Relaxed crystal structures

Bi3AsTe3 (P21/m), relaxed in HSE06+D3:
{"group": "P2_1/m", "cell": {"a": 8.483, "b": 4.262, "c": 12.002, "beta": 90.64}, "sites": [["Bi", "2e", 0.0949, 0.25, 0.3756], ["Bi", "2e", 0.1246, 0.25, 0.8731], ["Bi", "2e", 0.6198, 0.25, 0.3599], ["As", "2e", 0.1291, 0.25, 0.6249], ["Te", "2e", 0.1466, 0.25, 0.1281], ["Te", "2e", 0.6145, 0.25, 0.1158], ["Te", "2e", 0.6303, 0.25, 0.6337]]}

Bi3AsTe3 (R3m), relaxed in HSE06+D3:
{"group": "R3m", "cell": {"a": 4.256, "c": 40.696}, "sites": [["Te", "3a", 0, 0, 0], ["Bi", "3a", 0, 0, 0.715], ["Te", "3a", 0, 0, 0.4255], ["Bi", "3a", 0, 0, 0.1526], ["As", "3a", 0, 0, 0.8532], ["Te", "3a", 0, 0, 0.5725], ["Bi", "3a", 0, 0, 0.2814]]}
